Relaxed structures from a DFT study of the Al adatom on Al-terminated P21/m AuAl(001)

They can include metastable forms and reference structures, such as a clean host or a free molecule. Learned potentials proposed many of the starting structures, and made any amorphous part.

The clean face (7 Al and 6 Au atoms), relaxed in r2SCAN with the first 5 atoms held:
13
Lattice="3.4201 0 0 0 6.3307 0 0 0 25" pbc="T T F"
Al 0.855 3.178 6.5
Al 2.565 0.207 7.404
Au 2.565 4.121 8.419
Au 0.855 1.717 8.666
Al 0.855 5.631 9.682
Al 2.565 2.607 10.596
Au 0.855 1.018 11.711
Au 2.565 4.944 11.703
Al 0.855 3.372 12.897
Al 2.565 0.35 13.727
Au 2.565 4.154 14.864
Au 0.855 1.778 14.963
Al 0.855 5.726 15.833

A slab (42 Al and 36 Au atoms), relaxed in r2SCAN with the first 30 atoms held:
78
Lattice="10.2602 -6.3307 0 10.2602 6.3307 0 0 0 25" pbc="T T F"
Al 7.695 -3.153 6.5
Al 11.115 -3.153 6.5
Al 14.535 -3.153 6.5
Al 7.695 3.178 6.5
Al 11.115 3.178 6.5
Al 14.535 3.178 6.5
Al 2.565 0.207 7.404
Al 5.985 0.207 7.404
Al 9.405 0.207 7.404
Al 12.825 0.207 7.404
Al 16.245 0.207 7.404
Al 19.665 0.207 7.404
Au 5.985 -2.21 8.419
Au 9.405 -2.21 8.419
Au 12.825 -2.21 8.419
Au 16.245 -2.21 8.419
Au 9.405 4.121 8.419
Au 12.825 4.121 8.419
Au 7.695 -4.614 8.666
Au 11.115 -4.614 8.666
Au 4.275 1.717 8.666
Au 7.695 1.717 8.666
Au 11.115 1.717 8.666
Au 14.535 1.717 8.666
Al 4.275 -0.7 9.682
Al 7.695 -0.7 9.682
Al 11.115 -0.7 9.682
Al 14.535 -0.7 9.682
Al 17.955 -0.7 9.682
Al 11.115 5.631 9.682
Al 9.405 -3.729 10.588
Al 12.825 -3.729 10.588
Al 5.985 2.602 10.588
Al 9.405 2.602 10.588
Al 12.825 2.602 10.588
Al 16.245 2.602 10.588
Au 11.115 -5.316 11.698
Au 2.565 -1.388 11.69
Au 5.985 -1.388 11.69
Au 9.405 -1.388 11.69
Au 12.825 -1.388 11.69
Au 16.245 -1.388 11.69
Au 4.275 1.015 11.698
Au 7.695 1.015 11.698
Au 11.115 1.015 11.698
Au 14.535 1.015 11.698
Au 17.955 1.015 11.698
Au 9.405 4.943 11.69
Al 7.695 -2.961 12.866
Al 11.115 -2.961 12.866
Al 14.535 -2.961 12.866
Al 7.695 3.37 12.866
Al 11.115 3.37 12.866
Al 14.535 3.37 12.866
Al 2.565 0.353 13.704
Al 5.985 0.353 13.704
Al 9.405 0.353 13.704
Al 12.825 0.353 13.704
Al 16.245 0.353 13.704
Al 19.665 0.353 13.704
Au 5.985 -2.171 14.839
Au 9.405 -2.171 14.839
Au 12.825 -2.171 14.839
Au 16.245 -2.171 14.839
Au 9.405 4.16 14.839
Au 12.825 4.16 14.839
Au 7.695 -4.549 14.943
Au 11.115 -4.549 14.943
Au 4.275 1.781 14.943
Au 7.695 1.781 14.943
Au 11.115 1.781 14.943
Au 14.535 1.781 14.943
Al 4.275 -0.602 15.805
Al 7.695 -0.602 15.805
Al 11.115 -0.602 15.805
Al 14.535 -0.602 15.805
Al 17.955 -0.602 15.805
Al 11.115 5.729 15.805

A slab (43 Al and 36 Au atoms), relaxed in r2SCAN with the first 30 atoms held:
79
Lattice="10.2602 -6.3307 0 10.2602 6.3307 0 0 0 25" pbc="T T F"
Al 7.695 -3.153 6.5
Al 11.115 -3.153 6.5
Al 14.535 -3.153 6.5
Al 7.695 3.178 6.5
Al 11.115 3.178 6.5
Al 14.535 3.178 6.5
Al 2.565 0.207 7.404
Al 5.985 0.207 7.404
Al 9.405 0.207 7.404
Al 12.825 0.207 7.404
Al 16.245 0.207 7.404
Al 19.665 0.207 7.404
Au 5.985 -2.21 8.419
Au 9.405 -2.21 8.419
Au 12.825 -2.21 8.419
Au 16.245 -2.21 8.419
Au 9.405 4.121 8.419
Au 12.825 4.121 8.419
Au 7.695 -4.614 8.666
Au 11.115 -4.614 8.666
Au 4.275 1.717 8.666
Au 7.695 1.717 8.666
Au 11.115 1.717 8.666
Au 14.535 1.717 8.666
Al 4.275 -0.7 9.682
Al 7.695 -0.7 9.682
Al 11.115 -0.7 9.682
Al 14.535 -0.7 9.682
Al 17.955 -0.7 9.682
Al 11.115 5.631 9.682
Al 9.391 -3.735 10.591
Al 12.825 -3.736 10.598
Al 6 2.596 10.591
Al 9.426 2.562 10.578
Al 12.825 2.568 10.597
Al 16.225 2.561 10.578
Au 5.972 -1.414 11.642
Au 9.419 4.917 11.644
Au 11.107 -5.313 11.7
Au 2.565 -1.408 11.671
Au 9.377 -1.4 11.678
Au 12.826 -1.407 11.722
Au 16.272 -1.4 11.677
Au 4.285 1.018 11.699
Au 7.703 1.006 11.702
Au 11.12 0.984 11.739
Au 14.531 0.984 11.739
Au 17.948 1.006 11.702
Al 7.639 -2.965 12.88
Al 11.098 -2.913 12.868
Al 14.552 -2.914 12.868
Al 7.749 3.366 12.879
Al 11.1 3.356 12.866
Al 14.551 3.356 12.866
Al 2.566 0.353 13.647
Al 6.055 0.201 13.677
Al 19.593 0.202 13.679
Al 9.367 0.319 13.726
Al 16.283 0.318 13.725
Al 12.824 0.223 13.773
Au 10.923 -4.538 14.836
Au 9.332 -2.153 14.833
Au 16.317 -2.153 14.833
Au 4.468 1.793 14.836
Au 12.826 4.12 14.764
Au 5.924 -2.166 14.938
Au 11.121 1.735 14.925
Au 14.529 1.734 14.924
Au 7.662 1.769 14.948
Au 9.463 4.165 14.937
Au 7.726 -4.561 14.951
Au 12.824 -2.262 15.18
Al 11.047 -0.623 15.841
Al 14.602 -0.623 15.84
Al 0.966 -0.583 15.863
Al 4.163 -0.582 15.868
Al 7.677 -0.588 15.888
Al 17.971 -0.588 15.888
Al 12.825 -4.677 16.479

A slab (43 Al and 36 Au atoms), relaxed in r2SCAN with the first 30 atoms held:
79
Lattice="10.2602 -6.3307 0 10.2602 6.3307 0 0 0 25" pbc="T T F"
Al 7.695 -3.153 6.5
Al 11.115 -3.153 6.5
Al 14.535 -3.153 6.5
Al 7.695 3.178 6.5
Al 11.115 3.178 6.5
Al 14.535 3.178 6.5
Al 2.565 0.207 7.404
Al 5.985 0.207 7.404
Al 9.405 0.207 7.404
Al 12.825 0.207 7.404
Al 16.245 0.207 7.404
Al 19.665 0.207 7.404
Au 5.985 -2.21 8.419
Au 9.405 -2.21 8.419
Au 12.825 -2.21 8.419
Au 16.245 -2.21 8.419
Au 9.405 4.121 8.419
Au 12.825 4.121 8.419
Au 7.695 -4.614 8.666
Au 11.115 -4.614 8.666
Au 4.275 1.717 8.666
Au 7.695 1.717 8.666
Au 11.115 1.717 8.666
Au 14.535 1.717 8.666
Al 4.275 -0.7 9.682
Al 7.695 -0.7 9.682
Al 11.115 -0.7 9.682
Al 14.535 -0.7 9.682
Al 17.955 -0.7 9.682
Al 11.115 5.631 9.682
Al 9.4 -3.778 10.569
Al 6.002 -3.7 10.591
Al 12.824 -3.689 10.61
Al 5.99 2.553 10.569
Al 9.388 2.631 10.591
Al 12.825 2.565 10.584
Au 2.565 -1.421 11.641
Au 9.387 -1.416 11.594
Au 16.264 -1.416 11.594
Au 11.121 -5.311 11.727
Au 5.974 -1.376 11.741
Au 4.268 1.02 11.726
Au 7.702 1.006 11.71
Au 11.072 1.006 11.682
Au 14.578 1.006 11.682
Au 17.948 1.005 11.71
Au 9.415 4.955 11.741
Au 12.824 -1.381 11.896
Al 11.06 -2.946 12.848
Al 14.59 -2.947 12.844
Al 7.699 -2.966 12.864
Al 7.69 3.366 12.867
Al 11.106 3.364 12.893
Al 14.544 3.365 12.895
Al 12.826 0.652 13.607
Al 2.563 0.237 13.655
Al 9.435 0.225 13.653
Al 16.212 0.224 13.652
Al 6.042 0.392 13.781
Al 19.612 0.394 13.781
Au 9.41 -2.237 14.804
Au 16.231 -2.234 14.805
Au 12.822 4.128 14.849
Au 7.556 -4.559 14.939
Au 11.226 -4.523 14.903
Au 6.053 -2.099 14.86
Au 4.167 1.803 14.899
Au 7.833 1.775 14.941
Au 9.344 4.231 14.859
Au 10.97 1.846 15.008
Au 14.68 1.851 15.009
Al 12.831 -2.473 15.252
Al 4.267 -0.593 15.786
Al 11.124 5.743 15.79
Al 7.729 -0.579 15.923
Al 17.924 -0.585 15.918
Au 12.829 -0.129 16.027
Al 10.353 -0.355 16.266
Al 15.307 -0.344 16.272

A slab (43 Al and 36 Au atoms), relaxed in r2SCAN with the first 30 atoms held:
79
Lattice="10.2602 -6.3307 0 10.2602 6.3307 0 0 0 25" pbc="T T F"
Al 7.695 -3.153 6.5
Al 11.115 -3.153 6.5
Al 14.535 -3.153 6.5
Al 7.695 3.178 6.5
Al 11.115 3.178 6.5
Al 14.535 3.178 6.5
Al 2.565 0.207 7.404
Al 5.985 0.207 7.404
Al 9.405 0.207 7.404
Al 12.825 0.207 7.404
Al 16.245 0.207 7.404
Al 19.665 0.207 7.404
Au 5.985 -2.21 8.419
Au 9.405 -2.21 8.419
Au 12.825 -2.21 8.419
Au 16.245 -2.21 8.419
Au 9.405 4.121 8.419
Au 12.825 4.121 8.419
Au 7.695 -4.614 8.666
Au 11.115 -4.614 8.666
Au 4.275 1.717 8.666
Au 7.695 1.717 8.666
Au 11.115 1.717 8.666
Au 14.535 1.717 8.666
Al 4.275 -0.7 9.682
Al 7.695 -0.7 9.682
Al 11.115 -0.7 9.682
Al 14.535 -0.7 9.682
Al 17.955 -0.7 9.682
Al 11.115 5.631 9.682
Al 9.423 -3.744 10.595
Al 12.83 -3.715 10.598
Al 5.976 2.546 10.591
Al 9.402 2.593 10.569
Al 12.831 2.59 10.594
Al 16.244 2.6 10.564
Au 5.982 -1.415 11.649
Au 16.258 -1.416 11.615
Au 9.382 4.924 11.648
Au 11.142 -5.314 11.743
Au 2.591 -1.387 11.704
Au 9.394 -1.4 11.699
Au 7.726 1.014 11.706
Au 11.089 0.999 11.704
Au 14.574 1.011 11.694
Au 17.928 1.013 11.673
Au 12.821 -1.407 11.81
Au 4.247 1.014 11.759
Al 11.126 3.377 12.807
Al 7.7 -2.996 12.884
Al 11.087 -2.939 12.887
Al 14.584 -2.931 12.866
Al 7.648 3.388 12.911
Al 14.553 3.398 12.907
Al 16.233 0.289 13.646
Al 19.559 0.29 13.622
Al 12.891 0.467 13.632
Al 6.126 0.205 13.654
Al 2.527 0.375 13.792
Al 9.368 0.387 13.759
Au 9.471 4.054 14.78
Au 12.73 4.255 14.845
Au 10.935 -4.538 14.936
Au 6.151 -2.175 14.925
Au 9.393 -2.11 14.865
Au 16.134 -2.044 14.914
Au 4.468 1.739 14.868
Au 11.148 1.791 14.91
Au 7.664 -4.601 15.013
Au 7.588 1.826 14.992
Au 14.549 1.938 14.99
Al 12.862 -3.002 15.461
Al 4.344 -0.651 15.736
Au 13.618 -0.7 15.847
Al 11.12 -0.578 15.802
Al 18.186 -0.717 15.897
Al 10.977 5.78 15.855
Al 7.735 -0.512 15.962
Al 15.93 0.308 16.425

A slab (43 Al and 36 Au atoms), relaxed in r2SCAN with the first 30 atoms held:
79
Lattice="10.2602 -6.3307 0 10.2602 6.3307 0 0 0 25" pbc="T T F"
Al 7.695 -3.153 6.5
Al 11.115 -3.153 6.5
Al 14.535 -3.153 6.5
Al 7.695 3.178 6.5
Al 11.115 3.178 6.5
Al 14.535 3.178 6.5
Al 2.565 0.207 7.404
Al 5.985 0.207 7.404
Al 9.405 0.207 7.404
Al 12.825 0.207 7.404
Al 16.245 0.207 7.404
Al 19.665 0.207 7.404
Au 5.985 -2.21 8.419
Au 9.405 -2.21 8.419
Au 12.825 -2.21 8.419
Au 16.245 -2.21 8.419
Au 9.405 4.121 8.419
Au 12.825 4.121 8.419
Au 7.695 -4.614 8.666
Au 11.115 -4.614 8.666
Au 4.275 1.717 8.666
Au 7.695 1.717 8.666
Au 11.115 1.717 8.666
Au 14.535 1.717 8.666
Al 4.275 -0.7 9.682
Al 7.695 -0.7 9.682
Al 11.115 -0.7 9.682
Al 14.535 -0.7 9.682
Al 17.955 -0.7 9.682
Al 11.115 5.631 9.682
Al 9.366 2.609 10.541
Al 6.048 -3.728 10.553
Al 9.393 -3.736 10.616
Al 12.843 -3.638 10.589
Al 12.812 2.536 10.601
Al 5.961 2.574 10.617
Au 2.55 -1.423 11.641
Au 5.987 -1.386 11.637
Au 9.409 4.939 11.625
Au 11.183 -5.287 11.703
Au 16.226 -1.409 11.714
Au 4.186 1.028 11.728
Au 7.726 1.005 11.715
Au 10.988 1.009 11.68
Au 14.645 1.006 11.661
Au 9.401 -1.415 11.752
Au 12.842 -1.35 11.835
Au 17.943 1.013 11.76
Al 14.576 3.343 12.795
Al 7.702 3.363 12.834
Al 11.148 -2.99 12.884
Al 7.65 -2.923 12.92
Al 11.058 3.386 12.871
Al 14.516 -2.947 12.952
Al 12.806 0.754 13.485
Al 19.816 0.218 13.627
Al 5.918 0.265 13.624
Al 2.462 0.394 13.741
Al 9.377 0.428 13.808
Al 16.333 0.382 13.8
Au 12.918 4.163 14.682
Au 16.343 -2.051 14.821
Au 9.505 -2.025 14.831
Au 7.912 -4.503 14.95
Au 5.849 -2.221 14.873
Au 7.52 1.734 14.94
Au 9.236 4.047 14.904
Au 14.564 1.728 14.973
Au 4.495 1.862 14.991
Au 11.103 1.879 15.006
Au 12.572 -2.582 15.069
Al 10.442 -4.325 15.541
Al 14.299 -0.772 15.514
Al 11.336 -0.504 15.715
Al 7.592 -0.667 15.759
Al 11.057 5.465 15.828
Al 4.262 -0.572 15.938
Al 18.055 -0.495 15.912
Au 2.272 1.015 16.435

A slab (43 Al and 36 Au atoms), relaxed in r2SCAN with the first 30 atoms held:
79
Lattice="10.2602 -6.3307 0 10.2602 6.3307 0 0 0 25" pbc="T T F"
Al 7.695 -3.153 6.5
Al 11.115 -3.153 6.5
Al 14.535 -3.153 6.5
Al 7.695 3.178 6.5
Al 11.115 3.178 6.5
Al 14.535 3.178 6.5
Al 2.565 0.207 7.404
Al 5.985 0.207 7.404
Al 9.405 0.207 7.404
Al 12.825 0.207 7.404
Al 16.245 0.207 7.404
Al 19.665 0.207 7.404
Au 5.985 -2.21 8.419
Au 9.405 -2.21 8.419
Au 12.825 -2.21 8.419
Au 16.245 -2.21 8.419
Au 9.405 4.121 8.419
Au 12.825 4.121 8.419
Au 7.695 -4.614 8.666
Au 11.115 -4.614 8.666
Au 4.275 1.717 8.666
Au 7.695 1.717 8.666
Au 11.115 1.717 8.666
Au 14.535 1.717 8.666
Al 4.275 -0.7 9.682
Al 7.695 -0.7 9.682
Al 11.115 -0.7 9.682
Al 14.535 -0.7 9.682
Al 17.955 -0.7 9.682
Al 11.115 5.631 9.682
Al 12.785 -3.76 10.58
Al 9.43 -3.712 10.6
Al 6.038 2.533 10.581
Al 9.405 2.633 10.586
Al 12.78 2.602 10.597
Al 16.238 2.598 10.572
Au 12.819 -1.411 11.643
Au 16.264 -1.406 11.604
Au 2.559 -1.39 11.709
Au 5.96 -1.383 11.674
Au 9.419 -1.397 11.749
Au 4.259 1 11.684
Au 11.06 1.012 11.729
Au 14.514 1.016 11.666
Au 17.963 1.012 11.688
Au 9.413 4.971 11.724
Au 11.1 -5.3 11.774
Au 7.773 0.999 11.752
Al 7.645 -2.986 12.794
Al 14.571 -2.991 12.753
Al 7.716 3.386 12.85
Al 11.154 -2.917 12.947
Al 14.52 3.349 12.877
Al 11.099 3.396 12.891
Al 16.167 0.333 13.613
Al 12.812 0.358 13.607
Al 2.556 0.372 13.729
Al 6.002 0.43 13.663
Al 19.621 0.402 13.785
Al 9.57 0.217 13.93
Au 16.228 -2.209 14.707
Au 9.117 -2.188 14.841
Au 5.997 -2.132 14.756
Au 13.258 -1.958 14.795
Au 7.547 -4.58 14.943
Au 4.261 1.804 14.936
Au 7.806 1.797 14.906
Au 9.383 4.234 14.879
Au 12.868 4.261 14.859
Au 11.136 -4.465 15.031
Au 14.476 1.828 15.005
Au 11.166 1.883 14.97
Al 4.365 -0.543 15.815
Al 11.122 5.785 15.834
Al 17.867 -0.601 15.859
Al 7.551 -0.496 15.871
Al 11.171 -2.049 16.134
Al 15.124 -0.409 16.122
Al 12.56 0.256 16.338

A slab (43 Al and 36 Au atoms), relaxed in r2SCAN with the first 30 atoms held:
79
Lattice="10.2602 -6.3307 0 10.2602 6.3307 0 0 0 25" pbc="T T F"
Al 7.695 -3.153 6.5
Al 11.115 -3.153 6.5
Al 14.535 -3.153 6.5
Al 7.695 3.178 6.5
Al 11.115 3.178 6.5
Al 14.535 3.178 6.5
Al 2.565 0.207 7.404
Al 5.985 0.207 7.404
Al 9.405 0.207 7.404
Al 12.825 0.207 7.404
Al 16.245 0.207 7.404
Al 19.665 0.207 7.404
Au 5.985 -2.21 8.419
Au 9.405 -2.21 8.419
Au 12.825 -2.21 8.419
Au 16.245 -2.21 8.419
Au 9.405 4.121 8.419
Au 12.825 4.121 8.419
Au 7.695 -4.614 8.666
Au 11.115 -4.614 8.666
Au 4.275 1.717 8.666
Au 7.695 1.717 8.666
Au 11.115 1.717 8.666
Au 14.535 1.717 8.666
Al 4.275 -0.7 9.682
Al 7.695 -0.7 9.682
Al 11.115 -0.7 9.682
Al 14.535 -0.7 9.682
Al 17.955 -0.7 9.682
Al 11.115 5.631 9.682
Al 9.388 -3.7 10.604
Al 12.818 -3.724 10.58
Al 5.99 2.607 10.579
Al 9.423 2.629 10.604
Al 12.814 2.558 10.584
Al 16.257 2.557 10.585
Au 2.559 -1.424 11.604
Au 5.992 -1.424 11.604
Au 11.11 -5.322 11.683
Au 12.802 -1.389 11.687
Au 16.268 -1.388 11.684
Au 4.276 1.021 11.682
Au 7.697 1.008 11.681
Au 11.104 1.027 11.733
Au 14.534 1.01 11.718
Au 17.97 1.028 11.734
Au 9.422 -1.387 11.765
Au 9.389 4.942 11.763
Al 11.137 -3.02 12.877
Al 7.663 -2.915 12.931
Al 14.535 -2.913 12.852
Al 7.672 3.311 12.875
Al 11.149 3.416 12.93
Al 14.536 3.387 12.864
Al 2.615 0.227 13.598
Al 5.937 0.23 13.598
Al 12.829 0.337 13.715
Al 16.24 0.335 13.71
Al 9.361 0.503 13.725
Al 19.707 0.495 13.731
Au 12.767 -2.124 14.843
Au 16.301 -2.126 14.842
Au 9.265 4.015 14.845
Au 9.544 -2.325 14.85
Au 5.837 -2.085 14.902
Au 14.537 1.787 14.944
Au 4.274 1.86 14.881
Au 12.979 4.244 14.902
Au 11.316 -4.649 15.043
Au 7.619 -4.518 14.971
Au 7.496 1.686 15.045
Au 11.187 1.815 14.972
Al 7.898 -0.771 15.815
Al 11.066 -0.554 15.834
Al 14.536 -0.607 15.795
Al 17.995 -0.555 15.837
Al 10.919 5.555 15.815
Al 2.962 0.144 16.338
Al 5.592 0.146 16.337

A slab (43 Al and 36 Au atoms), relaxed in r2SCAN with the first 30 atoms held:
79
Lattice="10.2602 -6.3307 0 10.2602 6.3307 0 0 0 25" pbc="T T F"
Al 7.695 -3.153 6.5
Al 11.115 -3.153 6.5
Al 14.535 -3.153 6.5
Al 7.695 3.178 6.5
Al 11.115 3.178 6.5
Al 14.535 3.178 6.5
Al 2.565 0.207 7.404
Al 5.985 0.207 7.404
Al 9.405 0.207 7.404
Al 12.825 0.207 7.404
Al 16.245 0.207 7.404
Al 19.665 0.207 7.404
Au 5.985 -2.21 8.419
Au 9.405 -2.21 8.419
Au 12.825 -2.21 8.419
Au 16.245 -2.21 8.419
Au 9.405 4.121 8.419
Au 12.825 4.121 8.419
Au 7.695 -4.614 8.666
Au 11.115 -4.614 8.666
Au 4.275 1.717 8.666
Au 7.695 1.717 8.666
Au 11.115 1.717 8.666
Au 14.535 1.717 8.666
Al 4.275 -0.7 9.682
Al 7.695 -0.7 9.682
Al 11.115 -0.7 9.682
Al 14.535 -0.7 9.682
Al 17.955 -0.7 9.682
Al 11.115 5.631 9.682
Al 9.441 -3.731 10.596
Al 12.79 -3.731 10.597
Al 5.995 2.566 10.577
Al 9.431 2.576 10.59
Al 12.799 2.576 10.59
Al 16.236 2.566 10.577
Au 5.989 -1.41 11.634
Au 16.241 -1.41 11.632
Au 2.55 -1.406 11.671
Au 9.4 -1.396 11.7
Au 12.831 -1.396 11.701
Au 4.256 1.009 11.682
Au 7.709 1.001 11.707
Au 14.521 1.001 11.707
Au 17.974 1.009 11.682
Au 9.42 4.925 11.671
Au 11.115 -5.312 11.771
Au 11.115 0.994 11.756
Al 14.533 -2.979 12.85
Al 7.694 3.363 12.836
Al 14.537 3.363 12.836
Al 7.697 -2.979 12.85
Al 11.115 -2.9 12.933
Al 11.115 3.387 12.903
Al 5.961 0.321 13.648
Al 16.269 0.32 13.645
Al 2.674 0.238 13.713
Al 19.555 0.239 13.715
Al 9.384 0.299 13.752
Al 12.848 0.301 13.754
Au 11.116 -4.685 14.819
Au 6.001 -2.204 14.78
Au 16.229 -2.206 14.779
Au 9.289 -2.154 14.938
Au 12.944 -2.152 14.939
Au 7.67 1.765 14.915
Au 11.114 1.79 14.927
Au 14.563 1.766 14.916
Au 9.303 4.13 14.886
Au 12.926 4.128 14.885
Au 7.67 -4.574 14.963
Au 4.296 1.756 14.963
Al 11.115 5.612 15.733
Al 11.115 -0.537 15.85
Al 4.38 -0.604 15.869
Al 17.847 -0.603 15.87
Al 7.528 -0.546 15.865
Al 14.707 -0.545 15.866
Al 11.117 -3.045 16.674

A slab (43 Al and 36 Au atoms), relaxed in r2SCAN with the first 30 atoms held:
79
Lattice="10.2602 -6.3307 0 10.2602 6.3307 0 0 0 25" pbc="T T F"
Al 7.695 -3.153 6.5
Al 11.115 -3.153 6.5
Al 14.535 -3.153 6.5
Al 7.695 3.178 6.5
Al 11.115 3.178 6.5
Al 14.535 3.178 6.5
Al 2.565 0.207 7.404
Al 5.985 0.207 7.404
Al 9.405 0.207 7.404
Al 12.825 0.207 7.404
Al 16.245 0.207 7.404
Al 19.665 0.207 7.404
Au 5.985 -2.21 8.419
Au 9.405 -2.21 8.419
Au 12.825 -2.21 8.419
Au 16.245 -2.21 8.419
Au 9.405 4.121 8.419
Au 12.825 4.121 8.419
Au 7.695 -4.614 8.666
Au 11.115 -4.614 8.666
Au 4.275 1.717 8.666
Au 7.695 1.717 8.666
Au 11.115 1.717 8.666
Au 14.535 1.717 8.666
Al 4.275 -0.7 9.682
Al 7.695 -0.7 9.682
Al 11.115 -0.7 9.682
Al 14.535 -0.7 9.682
Al 17.955 -0.7 9.682
Al 11.115 5.631 9.682
Al 9.405 -3.732 10.599
Al 12.84 -3.733 10.591
Al 6.006 2.564 10.578
Al 9.405 2.57 10.597
Al 12.805 2.564 10.578
Al 16.232 2.597 10.591
Au 2.553 -1.411 11.644
Au 16.26 -1.411 11.643
Au 11.124 -5.31 11.698
Au 5.958 -1.398 11.678
Au 9.407 -1.403 11.726
Au 12.852 -1.398 11.678
Au 4.284 1.009 11.702
Au 7.699 0.987 11.739
Au 11.113 0.988 11.738
Au 14.528 1.009 11.701
Au 17.948 1.02 11.699
Au 9.405 4.926 11.671
Al 14.59 -2.962 12.878
Al 7.679 -2.91 12.867
Al 11.134 -2.912 12.869
Al 7.68 3.359 12.867
Al 11.132 3.359 12.864
Al 14.482 3.369 12.88
Al 19.668 0.359 13.647
Al 2.634 0.207 13.677
Al 16.173 0.206 13.677
Al 5.948 0.323 13.725
Al 12.867 0.323 13.725
Al 9.405 0.236 13.772
Au 7.503 -4.535 14.834
Au 11.31 -4.531 14.84
Au 5.917 -2.147 14.834
Au 12.901 -2.147 14.834
Au 9.409 4.125 14.764
Au 16.303 -2.161 14.936
Au 7.699 1.743 14.928
Au 11.115 1.74 14.925
Au 4.243 1.773 14.948
Au 12.764 4.17 14.936
Au 14.568 1.776 14.952
Au 9.405 -2.258 15.169
Al 7.631 -0.616 15.84
Al 11.182 -0.62 15.836
Al 4.258 -0.585 15.885
Al 14.555 -0.581 15.89
Al 18.066 -0.58 15.862
Al 11.004 5.754 15.867
Al 9.404 -4.671 16.479

A slab (43 Al and 36 Au atoms), relaxed in r2SCAN with the first 30 atoms held:
79
Lattice="10.2602 -6.3307 0 10.2602 6.3307 0 0 0 25" pbc="T T F"
Al 7.695 -3.153 6.5
Al 11.115 -3.153 6.5
Al 14.535 -3.153 6.5
Al 7.695 3.178 6.5
Al 11.115 3.178 6.5
Al 14.535 3.178 6.5
Al 2.565 0.207 7.404
Al 5.985 0.207 7.404
Al 9.405 0.207 7.404
Al 12.825 0.207 7.404
Al 16.245 0.207 7.404
Al 19.665 0.207 7.404
Au 5.985 -2.21 8.419
Au 9.405 -2.21 8.419
Au 12.825 -2.21 8.419
Au 16.245 -2.21 8.419
Au 9.405 4.121 8.419
Au 12.825 4.121 8.419
Au 7.695 -4.614 8.666
Au 11.115 -4.614 8.666
Au 4.275 1.717 8.666
Au 7.695 1.717 8.666
Au 11.115 1.717 8.666
Au 14.535 1.717 8.666
Al 4.275 -0.7 9.682
Al 7.695 -0.7 9.682
Al 11.115 -0.7 9.682
Al 14.535 -0.7 9.682
Al 17.955 -0.7 9.682
Al 11.115 5.631 9.682
Al 9.399 -3.717 10.598
Al 12.807 -3.745 10.595
Al 16.255 2.544 10.591
Al 5.986 2.599 10.563
Al 9.401 2.588 10.594
Al 12.828 2.591 10.569
Au 2.589 -1.408 11.647
Au 5.972 -1.418 11.613
Au 16.249 -1.417 11.649
Au 11.087 -5.316 11.743
Au 12.835 -1.402 11.7
Au 4.303 1.012 11.674
Au 7.656 1.01 11.692
Au 11.142 0.998 11.705
Au 14.504 1.013 11.706
Au 9.378 4.942 11.704
Au 9.411 -1.409 11.809
Au 17.984 1.013 11.76
Al 11.106 3.377 12.806
Al 14.53 -2.997 12.884
Al 7.647 -2.932 12.866
Al 11.143 -2.943 12.888
Al 7.678 3.396 12.907
Al 14.582 3.387 12.912
Al 2.669 0.287 13.622
Al 5.999 0.287 13.646
Al 9.337 0.465 13.63
Al 16.102 0.202 13.653
Al 12.865 0.386 13.76
Al 19.706 0.374 13.793
Au 12.758 4.05 14.781
Au 9.504 4.253 14.844
Au 7.5 -4.596 14.865
Au 11.298 -4.54 14.941
Au 16.078 -2.178 14.924
Au 12.838 -2.111 14.865
Au 6.096 -2.046 14.911
Au 11.081 1.788 14.906
Au 4.306 1.726 15.011
Au 14.644 1.825 14.994
Au 7.683 1.938 14.991
Al 9.365 -3.006 15.457
Al 17.888 -0.655 15.733
Au 8.611 -0.704 15.845
Al 11.108 -0.581 15.799
Al 4.046 -0.722 15.896
Al 0.994 -0.552 15.857
Al 14.495 -0.513 15.962
Al 6.3 0.307 16.424

A slab (43 Al and 36 Au atoms), relaxed in r2SCAN with the first 30 atoms held:
79
Lattice="10.2602 -6.3307 0 10.2602 6.3307 0 0 0 25" pbc="T T F"
Al 7.695 -3.153 6.5
Al 11.115 -3.153 6.5
Al 14.535 -3.153 6.5
Al 7.695 3.178 6.5
Al 11.115 3.178 6.5
Al 14.535 3.178 6.5
Al 2.565 0.207 7.404
Al 5.985 0.207 7.404
Al 9.405 0.207 7.404
Al 12.825 0.207 7.404
Al 16.245 0.207 7.404
Al 19.665 0.207 7.404
Au 5.985 -2.21 8.419
Au 9.405 -2.21 8.419
Au 12.825 -2.21 8.419
Au 16.245 -2.21 8.419
Au 9.405 4.121 8.419
Au 12.825 4.121 8.419
Au 7.695 -4.614 8.666
Au 11.115 -4.614 8.666
Au 4.275 1.717 8.666
Au 7.695 1.717 8.666
Au 11.115 1.717 8.666
Au 14.535 1.717 8.666
Al 4.275 -0.7 9.682
Al 7.695 -0.7 9.682
Al 11.115 -0.7 9.682
Al 14.535 -0.7 9.682
Al 17.955 -0.7 9.682
Al 11.115 5.631 9.682
Al 12.83 -3.778 10.569
Al 9.405 -3.689 10.61
Al 5.968 2.631 10.591
Al 9.405 2.564 10.584
Al 12.842 2.631 10.591
Al 16.241 2.553 10.569
Au 5.967 -1.416 11.594
Au 12.844 -1.416 11.594
Au 9.405 4.909 11.641
Au 11.108 -5.311 11.726
Au 2.554 -1.376 11.741
Au 16.255 -1.376 11.741
Au 4.283 1.005 11.71
Au 7.652 1.006 11.682
Au 11.158 1.006 11.681
Au 14.528 1.005 11.71
Au 17.961 1.02 11.726
Au 9.404 -1.381 11.897
Al 7.64 -2.946 12.848
Al 11.17 -2.946 12.844
Al 14.53 -2.965 12.867
Al 7.686 3.364 12.893
Al 11.124 3.365 12.895
Al 14.54 3.364 12.864
Al 9.406 0.653 13.607
Al 6.015 0.225 13.653
Al 12.792 0.224 13.652
Al 19.663 0.237 13.655
Al 2.623 0.392 13.781
Al 16.192 0.394 13.781
Au 5.99 -2.237 14.804
Au 12.812 -2.235 14.805
Au 9.402 4.128 14.849
Au 7.806 -4.523 14.903
Au 11.007 -4.528 14.898
Au 16.184 -2.1 14.859
Au 4.414 1.775 14.942
Au 14.396 1.771 14.94
Au 12.894 4.231 14.86
Au 7.55 1.846 15.009
Au 11.26 1.851 15.009
Al 9.411 -2.473 15.251
Al 17.963 -0.588 15.79
Al 11.108 5.738 15.785
Al 4.309 -0.58 15.923
Al 14.504 -0.585 15.918
Au 9.41 -0.128 16.027
Al 6.933 -0.356 16.266
Al 11.887 -0.345 16.271
